Relaxed structures from a DFT study of S substituting for Mo at the coincidence interface of tetragonal MoSi2(110) with N-terminated TiN(111)

They can include metastable forms and reference structures, such as a clean host or a free molecule. Learned potentials proposed many of the starting structures, and made any amorphous part.

A slab (Mo25N36SSi52Ti27, net moment 0.3 μB), relaxed in r2SCAN with the first 30 atoms held:
141
Lattice="9.0347 0 0 4.4959 7.8367 0 0 0 35.65" pbc="T T F"
Ti 1.481 0.875 12.351
Ti 4.508 0.895 12.445
Ti 7.517 0.874 12.396
Ti 2.994 3.488 12.399
Ti 5.972 3.499 12.375
Ti 9.009 3.476 12.351
Ti 4.486 6.066 12.375
Ti 10.533 6.091 12.445
Ti 7.482 6.087 12.453
N 2.892 0.066 13.424
N 4.514 2.606 13.414
N 9.011 5.101 13.424
N 6.029 5.245 13.409
N 12.02 5.245 13.414
N 6.098 0.053 13.511
N 10.524 2.616 13.512
N 0.005 0.003 13.567
N 7.52 2.629 13.567
Mo 9.047 1.76 15.047
Si 2.433 0.372 15.161
Si 6.674 0.386 15.235
Si 2.192 3.023 15.203
Si 6.799 3.035 15.232
Si 9.047 4.551 15.161
Si 4.495 7.013 15.232
Mo 4.515 1.828 15.449
Mo 11.346 5.633 15.449
Mo 6.718 5.645 15.455
Si 4.536 4.381 15.595
Si 8.975 6.952 15.67
N 2.998 0.002 6.501
N 6.01 0.002 6.505
N 9.02 0.001 6.502
N 4.497 2.613 6.504
N 7.507 2.613 6.502
N 10.519 2.613 6.5
N 5.995 5.226 6.502
N 9.007 5.226 6.501
N 12.018 5.227 6.504
Ti 2.991 1.741 7.242
Ti 6 1.741 7.247
Ti 9.014 1.741 7.234
Ti 4.49 4.354 7.247
Ti 7.501 4.354 7.242
Ti 10.512 4.355 7.242
Ti 5.989 6.966 7.242
Ti 9 6.966 7.247
Ti 12.01 6.965 7.247
N 1.497 0.873 8.787
N 4.506 0.868 8.789
N 7.514 0.873 8.792
N 2.989 3.485 8.783
N 6.004 3.486 8.78
N 9.016 3.49 8.787
N 4.491 6.099 8.78
N 7.51 6.104 8.783
N 10.509 6.103 8.789
Ti 3.012 0.008 9.9
Ti 6.017 0.006 9.92
Ti 9.022 0 9.893
Ti 4.508 2.617 9.909
Ti 7.507 2.615 9.893
Ti 10.534 2.622 9.878
Ti 6.01 5.234 9.899
Ti 9.019 5.235 9.899
Ti 12.027 5.234 9.91
N 2.994 1.747 11.124
N 6.013 1.745 11.139
N 9.014 1.741 11.129
N 7.511 4.358 11.121
N 10.519 4.354 11.124
N 5.997 6.973 11.121
N 12.019 6.974 11.139
N 4.494 4.357 11.151
N 9.01 6.972 11.155
Si 10.124 2.385 17.498
Si 3.378 1.129 17.614
Si 7.933 1.116 17.557
Si 5.642 2.396 17.616
Mo 7.9 3.698 17.592
Si 10.173 4.995 17.614
Si 12.399 6.328 17.615
Mo 5.618 7.639 17.592
Mo 3.365 3.703 17.668
Si 5.654 5.029 17.667
Si 7.862 6.307 17.708
Mo 10.165 7.641 17.661
Si 2.241 0.445 19.869
Si 6.775 0.445 19.894
Mo 4.518 1.747 19.892
Mo 9.033 1.753 19.87
Si 2.255 3.059 19.877
Si 6.79 3.064 19.858
Si 9.013 4.347 19.871
Si 4.484 4.35 19.883
Mo 6.76 5.67 19.895
Mo 11.276 5.674 19.894
Si 4.515 6.992 19.857
Si 9.037 6.988 19.893
Si 3.4 1.102 22.145
Si 7.923 1.111 22.131
Si 5.637 2.404 22.138
Si 10.143 2.395 22.139
Mo 3.382 3.703 22.145
Mo 7.896 3.71 22.148
Si 10.156 5.022 22.139
Si 12.401 6.317 22.136
Mo 5.628 7.629 22.141
Si 5.648 5.023 22.164
Si 7.878 6.317 22.15
Mo 10.144 7.637 22.152
Si 2.228 0.425 24.409
Si 6.771 0.442 24.373
Mo 4.516 1.756 24.431
Mo 9.03 1.761 24.415
Si 2.261 3.067 24.383
Si 4.503 4.348 24.404
Si 9.006 4.375 24.425
Mo 6.756 5.674 24.42
Mo 11.28 5.666 24.377
Si 4.504 6.98 24.415
Si 9.024 6.967 24.424
Si 6.785 3.079 24.451
Si 3.428 0.993 26.543
Si 7.897 1.023 26.633
Si 10.163 2.571 26.589
Mo 3.358 3.712 26.593
Mo 7.909 3.679 26.644
Si 5.511 5.104 26.626
Si 12.37 6.271 26.639
Mo 5.642 7.622 26.637
Mo 10.184 7.592 26.582
Si 5.733 2.325 26.729
Si 10.19 5.038 26.672
Si 7.954 6.213 26.82
S 8.812 1.93 28.522
Mo 2.297 1.677 28.557
Si 4.401 0.279 28.653
Si 4.475 2.983 28.722
Si 6.468 4.457 28.673
Si 6.763 6.908 28.847

A slab (Mo26N36Si52Ti27, net moment 0.9 μB), relaxed in r2SCAN with the first 30 atoms held:
141
Lattice="9.0347 0 0 4.4959 7.8367 0 0 0 35.65" pbc="T T F"
Ti 1.481 0.875 12.351
Ti 4.508 0.895 12.445
Ti 7.517 0.874 12.396
Ti 2.994 3.488 12.399
Ti 5.972 3.499 12.375
Ti 9.009 3.476 12.351
Ti 4.486 6.066 12.375
Ti 10.533 6.091 12.445
Ti 7.482 6.087 12.453
N 2.892 0.066 13.424
N 4.514 2.606 13.414
N 9.011 5.101 13.424
N 6.029 5.245 13.409
N 12.02 5.245 13.414
N 6.098 0.053 13.511
N 10.524 2.616 13.512
N 0.005 0.003 13.567
N 7.52 2.629 13.567
Mo 9.047 1.76 15.047
Si 2.433 0.372 15.161
Si 6.674 0.386 15.235
Si 2.192 3.023 15.203
Si 6.799 3.035 15.232
Si 9.047 4.551 15.161
Si 4.495 7.013 15.232
Mo 4.515 1.828 15.449
Mo 11.346 5.633 15.449
Mo 6.718 5.645 15.455
Si 4.536 4.381 15.595
Si 8.975 6.952 15.67
N 2.998 0.002 6.501
N 6.01 0.002 6.505
N 9.02 0.001 6.502
N 4.497 2.613 6.504
N 7.507 2.613 6.502
N 10.519 2.613 6.5
N 5.995 5.226 6.502
N 9.007 5.226 6.501
N 12.018 5.227 6.504
Ti 2.991 1.741 7.242
Ti 6 1.741 7.247
Ti 9.014 1.741 7.234
Ti 4.49 4.354 7.247
Ti 7.501 4.354 7.242
Ti 10.512 4.355 7.242
Ti 5.989 6.966 7.242
Ti 9 6.966 7.247
Ti 12.01 6.965 7.247
N 1.497 0.873 8.787
N 4.506 0.868 8.789
N 7.514 0.873 8.792
N 2.989 3.485 8.783
N 6.004 3.486 8.78
N 9.016 3.49 8.787
N 4.491 6.099 8.78
N 7.51 6.104 8.783
N 10.509 6.103 8.789
Ti 3.012 0.008 9.9
Ti 6.017 0.006 9.92
Ti 9.022 0 9.893
Ti 4.508 2.617 9.909
Ti 7.507 2.615 9.893
Ti 10.533 2.622 9.878
Ti 6.01 5.234 9.899
Ti 9.019 5.235 9.899
Ti 12.027 5.234 9.91
N 2.994 1.747 11.124
N 6.013 1.745 11.138
N 9.014 1.741 11.129
N 7.511 4.358 11.121
N 10.519 4.354 11.124
N 5.997 6.973 11.121
N 12.019 6.974 11.139
N 4.494 4.357 11.151
N 9.01 6.972 11.155
Si 10.125 2.384 17.498
Si 3.378 1.129 17.613
Si 7.934 1.116 17.557
Si 5.642 2.396 17.615
Mo 7.9 3.697 17.593
Si 10.174 4.995 17.613
Si 12.399 6.327 17.615
Mo 5.617 7.639 17.593
Mo 3.365 3.703 17.669
Si 5.655 5.029 17.668
Si 7.861 6.307 17.708
Mo 10.165 7.64 17.662
Si 2.239 0.444 19.869
Si 6.775 0.444 19.888
Mo 4.516 1.746 19.894
Mo 9.034 1.752 19.872
Si 2.256 3.06 19.881
Si 6.792 3.065 19.858
Si 4.482 4.35 19.886
Si 9.013 4.347 19.865
Mo 6.76 5.669 19.896
Mo 11.275 5.674 19.898
Si 4.515 6.991 19.857
Si 9.037 6.988 19.895
Si 3.402 1.106 22.142
Si 7.92 1.107 22.12
Si 5.632 2.402 22.129
Si 10.147 2.401 22.142
Mo 7.894 3.712 22.143
Si 10.163 5.02 22.141
Si 12.398 6.313 22.145
Mo 5.629 7.625 22.145
Mo 3.384 3.704 22.158
Si 5.64 5.019 22.16
Si 7.875 6.311 22.155
Mo 10.145 7.635 22.153
Si 2.243 0.435 24.385
Si 6.786 0.449 24.388
Mo 4.518 1.769 24.436
Mo 9.028 1.76 24.388
Si 2.265 3.075 24.43
Si 6.769 3.074 24.386
Si 9.018 4.368 24.427
Mo 6.754 5.672 24.439
Mo 11.283 5.66 24.399
Si 4.503 6.972 24.406
Si 9.034 6.976 24.394
Si 4.495 4.358 24.462
Si 3.43 1.006 26.558
Si 10.133 2.324 26.599
Mo 7.932 3.684 26.622
Mo 5.654 7.615 26.606
Mo 10.187 7.63 26.555
Si 7.943 1.044 26.662
Mo 3.328 3.717 26.696
Si 7.958 6.275 26.674
Si 12.42 6.317 26.653
Si 5.737 2.347 26.752
Si 5.602 5.043 26.81
Si 10.239 5.162 26.761
Mo 9.5 3.714 28.52
Si 4.662 0.661 28.645
Mo 2.345 1.727 28.619
Si 6.748 6.879 28.722
Si 4.666 3.142 28.759
Si 6.92 4.436 28.958

A slab (Mo25N36SSi52Ti27), relaxed in r2SCAN with the first 30 atoms held:
141
Lattice="9.0347 0 0 4.4959 7.8367 0 0 0 35.65" pbc="T T F"
Ti 1.481 0.875 12.351
Ti 4.508 0.895 12.445
Ti 7.517 0.874 12.396
Ti 2.994 3.488 12.399
Ti 5.972 3.499 12.375
Ti 9.009 3.476 12.351
Ti 4.486 6.066 12.375
Ti 10.533 6.091 12.445
Ti 7.482 6.087 12.453
N 2.892 0.066 13.424
N 4.514 2.606 13.414
N 9.011 5.101 13.424
N 6.029 5.245 13.409
N 12.02 5.245 13.414
N 6.098 0.053 13.511
N 10.524 2.616 13.512
N 0.005 0.003 13.567
N 7.52 2.629 13.567
Mo 9.047 1.76 15.047
Si 2.433 0.372 15.161
Si 6.674 0.386 15.235
Si 2.192 3.023 15.203
Si 6.799 3.035 15.232
Si 9.047 4.551 15.161
Si 4.495 7.013 15.232
Mo 4.515 1.828 15.449
Mo 11.346 5.633 15.449
Mo 6.718 5.645 15.455
Si 4.536 4.381 15.595
Si 8.975 6.952 15.67
N 2.998 0.002 6.501
N 6.01 0.002 6.505
N 9.02 0.001 6.502
N 4.497 2.613 6.504
N 7.507 2.613 6.502
N 10.519 2.613 6.5
N 5.995 5.226 6.502
N 9.007 5.226 6.501
N 12.018 5.227 6.504
Ti 2.991 1.741 7.242
Ti 6 1.741 7.247
Ti 9.014 1.741 7.234
Ti 4.49 4.354 7.247
Ti 7.501 4.354 7.242
Ti 10.512 4.355 7.242
Ti 5.989 6.966 7.242
Ti 9 6.966 7.247
Ti 12.01 6.965 7.247
N 1.497 0.873 8.787
N 4.506 0.868 8.789
N 7.514 0.873 8.792
N 2.989 3.485 8.783
N 6.004 3.486 8.78
N 9.016 3.49 8.787
N 4.491 6.099 8.78
N 7.51 6.104 8.783
N 10.509 6.103 8.789
Ti 3.012 0.008 9.9
Ti 6.017 0.006 9.92
Ti 9.022 0 9.893
Ti 4.508 2.617 9.909
Ti 7.507 2.615 9.893
Ti 10.533 2.622 9.878
Ti 6.01 5.234 9.899
Ti 9.019 5.235 9.899
Ti 12.027 5.234 9.91
N 2.994 1.747 11.124
N 6.013 1.745 11.139
N 9.014 1.742 11.129
N 7.511 4.358 11.121
N 10.519 4.354 11.124
N 5.997 6.973 11.121
N 12.019 6.974 11.139
N 4.494 4.357 11.151
N 9.01 6.972 11.155
Si 10.125 2.384 17.498
Si 3.378 1.128 17.615
Si 7.934 1.116 17.557
Si 5.642 2.396 17.615
Mo 7.9 3.698 17.592
Si 10.174 4.995 17.614
Si 12.399 6.328 17.616
Mo 5.618 7.638 17.593
Mo 3.365 3.702 17.668
Si 5.655 5.028 17.667
Si 7.861 6.307 17.708
Mo 10.165 7.641 17.661
Si 2.239 0.444 19.871
Si 6.776 0.445 19.894
Mo 4.516 1.746 19.895
Mo 9.033 1.752 19.87
Si 2.255 3.06 19.877
Si 6.791 3.063 19.857
Si 9.015 4.348 19.869
Si 4.484 4.351 19.884
Mo 6.761 5.668 19.895
Mo 11.277 5.675 19.892
Si 4.516 6.991 19.859
Si 9.038 6.988 19.893
Si 3.393 1.1 22.139
Si 7.924 1.109 22.131
Si 5.634 2.402 22.136
Si 10.143 2.395 22.139
Mo 3.374 3.717 22.145
Mo 7.898 3.711 22.141
Si 10.162 5.026 22.145
Si 12.404 6.319 22.138
Mo 5.627 7.629 22.148
Si 5.646 5.025 22.164
Si 7.879 6.316 22.151
Mo 10.152 7.625 22.152
Si 2.26 0.423 24.425
Si 6.77 0.442 24.372
Mo 9.039 1.746 24.416
Mo 4.512 1.754 24.378
Si 2.265 3.06 24.384
Si 6.775 3.06 24.416
Si 8.991 4.346 24.41
Si 4.492 4.368 24.404
Mo 6.762 5.662 24.42
Mo 11.285 5.669 24.432
Si 9.012 6.986 24.425
Si 4.527 6.979 24.451
Si 10.081 5.107 26.544
Si 7.835 1.129 26.631
Si 10.307 2.323 26.589
Si 5.578 2.399 26.639
Mo 3.37 3.691 26.594
Mo 7.9 3.727 26.639
Si 5.649 4.866 26.627
Mo 5.606 7.655 26.645
Mo 10.132 7.682 26.583
Si 3.424 1.12 26.672
Si 12.383 6.441 26.728
Si 7.825 6.434 26.823
S 9.071 1.474 28.521
Mo 10.111 3.784 28.554
Si 3.292 5.027 28.722
Si 5.567 6.017 28.676
Si 9.948 6.305 28.656
Si 7.842 5.056 28.852

A slab (Mo25N36SSi52Ti27), relaxed in r2SCAN with the first 30 atoms held:
141
Lattice="9.0347 0 0 4.4959 7.8367 0 0 0 35.65" pbc="T T F"
Ti 1.481 0.875 12.351
Ti 4.508 0.895 12.445
Ti 7.517 0.874 12.396
Ti 2.994 3.488 12.399
Ti 5.972 3.499 12.375
Ti 9.009 3.476 12.351
Ti 4.486 6.066 12.375
Ti 10.533 6.091 12.445
Ti 7.482 6.087 12.453
N 2.892 0.066 13.424
N 4.514 2.606 13.414
N 9.011 5.101 13.424
N 6.029 5.245 13.409
N 12.02 5.245 13.414
N 6.098 0.053 13.511
N 10.524 2.616 13.512
N 0.005 0.003 13.567
N 7.52 2.629 13.567
Mo 9.047 1.76 15.047
Si 2.433 0.372 15.161
Si 6.674 0.386 15.235
Si 2.192 3.023 15.203
Si 6.799 3.035 15.232
Si 9.047 4.551 15.161
Si 4.495 7.013 15.232
Mo 4.515 1.828 15.449
Mo 11.346 5.633 15.449
Mo 6.718 5.645 15.455
Si 4.536 4.381 15.595
Si 8.975 6.952 15.67
N 2.998 0.001 6.501
N 6.01 0.002 6.505
N 9.02 0.001 6.502
N 4.497 2.613 6.504
N 7.507 2.613 6.502
N 10.519 2.613 6.5
N 5.995 5.226 6.502
N 9.007 5.226 6.501
N 12.018 5.227 6.504
Ti 2.991 1.741 7.241
Ti 6 1.741 7.247
Ti 9.014 1.741 7.234
Ti 4.49 4.354 7.247
Ti 7.501 4.354 7.242
Ti 10.512 4.355 7.241
Ti 5.989 6.966 7.242
Ti 9 6.966 7.247
Ti 12.01 6.965 7.247
N 1.497 0.873 8.787
N 4.506 0.868 8.789
N 7.514 0.873 8.792
N 2.989 3.485 8.782
N 6.004 3.486 8.78
N 9.016 3.49 8.787
N 4.491 6.099 8.78
N 7.51 6.103 8.783
N 10.509 6.103 8.789
Ti 3.012 0.008 9.9
Ti 6.017 0.006 9.921
Ti 9.022 0 9.893
Ti 4.508 2.617 9.909
Ti 7.507 2.615 9.893
Ti 10.533 2.622 9.878
Ti 6.01 5.234 9.899
Ti 9.019 5.235 9.899
Ti 12.027 5.234 9.909
N 2.994 1.748 11.124
N 6.013 1.745 11.138
N 9.014 1.741 11.128
N 7.511 4.358 11.121
N 10.519 4.354 11.124
N 5.997 6.973 11.121
N 12.019 6.974 11.138
N 4.494 4.357 11.151
N 9.01 6.972 11.154
Si 10.125 2.384 17.5
Si 3.378 1.129 17.615
Si 7.934 1.116 17.56
Si 5.642 2.396 17.616
Mo 7.901 3.697 17.589
Si 10.174 4.994 17.614
Si 12.399 6.327 17.617
Mo 5.617 7.639 17.589
Mo 3.365 3.702 17.667
Si 5.654 5.028 17.669
Si 7.862 6.307 17.709
Mo 10.165 7.641 17.658
Si 2.24 0.444 19.87
Si 6.776 0.445 19.893
Mo 4.518 1.745 19.891
Mo 9.034 1.753 19.869
Si 2.256 3.061 19.882
Si 6.791 3.063 19.857
Si 4.481 4.349 19.889
Si 9.015 4.348 19.87
Mo 6.76 5.669 19.892
Mo 11.276 5.676 19.888
Si 4.515 6.991 19.857
Si 9.038 6.988 19.896
Si 3.396 1.108 22.139
Si 7.923 1.109 22.133
Si 5.633 2.402 22.137
Si 10.152 2.399 22.147
Mo 3.374 3.716 22.148
Mo 7.896 3.715 22.137
Si 10.165 5.021 22.147
Si 12.399 6.315 22.134
Mo 5.63 7.624 22.142
Mo 10.151 7.624 22.149
Si 5.64 5.019 22.159
Si 7.879 6.314 22.152
Si 2.256 0.444 24.401
Si 6.78 0.448 24.392
Mo 4.514 1.766 24.378
Mo 9.041 1.754 24.391
Si 6.775 3.059 24.41
Si 9.001 4.344 24.406
Si 4.485 4.358 24.434
Mo 6.756 5.663 24.426
Mo 11.284 5.66 24.428
Si 4.508 6.973 24.404
Si 9.021 6.991 24.407
Si 2.257 3.058 24.471
Si 3.41 1.099 26.628
Si 7.908 1.125 26.639
Si 5.632 2.364 26.636
Mo 7.915 3.711 26.619
Si 10.099 5.1 26.568
Mo 5.613 7.601 26.567
Mo 10.133 7.658 26.577
Mo 3.388 3.646 26.711
Si 5.653 4.886 26.69
Si 7.848 6.428 26.711
Si 12.401 6.424 26.677
Si 10.123 2.237 26.782
Mo 10.104 3.861 28.606
Si 5.921 6.291 28.648
Si 10.343 6.309 28.674
Si 7.912 5.031 28.788
Si 3.567 5.268 28.846
S 3.324 3.174 29.226

A slab (Mo26N36Si52Ti27, net moment 0.9 μB), relaxed in r2SCAN with the first 30 atoms held:
141
Lattice="9.0347 0 0 4.4959 7.8367 0 0 0 35.65" pbc="T T F"
Ti 1.481 0.875 12.351
Ti 4.508 0.895 12.445
Ti 7.517 0.874 12.396
Ti 2.994 3.488 12.399
Ti 5.972 3.499 12.375
Ti 9.009 3.476 12.351
Ti 4.486 6.066 12.375
Ti 10.533 6.091 12.445
Ti 7.482 6.087 12.453
N 2.892 0.066 13.424
N 4.514 2.606 13.414
N 9.011 5.101 13.424
N 6.029 5.245 13.409
N 12.02 5.245 13.414
N 6.098 0.053 13.511
N 10.524 2.616 13.512
N 0.005 0.003 13.567
N 7.52 2.629 13.567
Mo 9.047 1.76 15.047
Si 2.433 0.372 15.161
Si 6.674 0.386 15.235
Si 2.192 3.023 15.203
Si 6.799 3.035 15.232
Si 9.047 4.551 15.161
Si 4.495 7.013 15.232
Mo 4.515 1.828 15.449
Mo 11.346 5.633 15.449
Mo 6.718 5.645 15.455
Si 4.536 4.381 15.595
Si 8.975 6.952 15.67
N 2.998 0.002 6.501
N 6.01 0.002 6.505
N 9.02 0.001 6.502
N 4.497 2.613 6.504
N 7.507 2.613 6.502
N 10.519 2.614 6.5
N 5.995 5.226 6.502
N 9.007 5.226 6.501
N 12.018 5.227 6.504
Ti 2.992 1.741 7.242
Ti 6 1.741 7.247
Ti 9.014 1.741 7.234
Ti 4.49 4.354 7.247
Ti 7.501 4.354 7.242
Ti 10.512 4.355 7.242
Ti 5.989 6.966 7.242
Ti 9 6.966 7.247
Ti 12.01 6.965 7.247
N 1.497 0.873 8.787
N 4.506 0.868 8.789
N 7.514 0.873 8.792
N 2.989 3.485 8.783
N 6.004 3.486 8.78
N 9.016 3.49 8.787
N 4.491 6.099 8.78
N 7.51 6.104 8.783
N 10.509 6.103 8.789
Ti 3.012 0.008 9.9
Ti 6.017 0.006 9.92
Ti 9.022 0 9.893
Ti 4.508 2.617 9.909
Ti 7.507 2.615 9.893
Ti 10.533 2.622 9.878
Ti 6.01 5.234 9.899
Ti 9.019 5.235 9.899
Ti 12.027 5.234 9.91
N 2.994 1.747 11.124
N 6.013 1.745 11.139
N 9.014 1.741 11.129
N 7.511 4.358 11.121
N 10.519 4.354 11.124
N 5.997 6.973 11.121
N 12.019 6.974 11.139
N 4.494 4.357 11.151
N 9.01 6.972 11.155
Si 10.124 2.385 17.498
Si 3.379 1.129 17.614
Si 7.934 1.116 17.556
Si 5.641 2.396 17.615
Mo 7.9 3.697 17.593
Si 10.174 4.995 17.613
Si 12.399 6.327 17.615
Mo 5.617 7.639 17.593
Mo 3.366 3.703 17.669
Si 5.655 5.029 17.668
Si 7.861 6.306 17.708
Mo 10.165 7.641 17.663
Si 2.239 0.444 19.865
Si 6.775 0.445 19.888
Mo 4.516 1.746 19.898
Mo 9.034 1.753 19.872
Si 2.256 3.061 19.881
Si 6.79 3.063 19.857
Si 4.482 4.349 19.886
Si 9.014 4.348 19.869
Mo 6.76 5.668 19.896
Mo 11.276 5.674 19.894
Si 4.517 6.992 19.858
Si 9.037 6.987 19.896
Si 3.395 1.106 22.141
Si 7.92 1.108 22.121
Si 5.63 2.402 22.145
Si 10.151 2.396 22.142
Mo 7.894 3.715 22.145
Si 10.167 5.026 22.142
Si 12.4 6.316 22.129
Mo 5.627 7.626 22.144
Mo 3.376 3.717 22.158
Si 5.64 5.02 22.16
Si 7.873 6.316 22.155
Mo 10.15 7.626 22.153
Si 2.26 0.437 24.427
Si 6.784 0.452 24.388
Mo 9.038 1.745 24.388
Mo 4.507 1.759 24.399
Si 2.274 3.06 24.431
Si 6.768 3.062 24.407
Si 9.008 4.355 24.385
Mo 6.761 5.661 24.439
Mo 11.297 5.665 24.436
Si 4.514 6.967 24.387
Si 9.026 6.99 24.395
Si 4.496 4.356 24.462
Si 10.076 2.419 26.601
Mo 7.899 3.74 26.606
Si 10.095 5.1 26.558
Mo 5.623 7.671 26.622
Mo 10.167 7.664 26.556
Si 7.876 1.158 26.662
Si 5.644 2.418 26.653
Mo 3.36 3.663 26.697
Si 7.883 6.405 26.676
Si 3.557 1.101 26.758
Si 5.643 4.975 26.81
Si 12.405 6.433 26.75
Mo 1.938 1.181 28.52
Mo 10.179 3.797 28.617
Si 10.411 6.339 28.646
Si 7.809 5.05 28.725
Si 3.53 5.109 28.759
Si 5.779 6.42 28.959
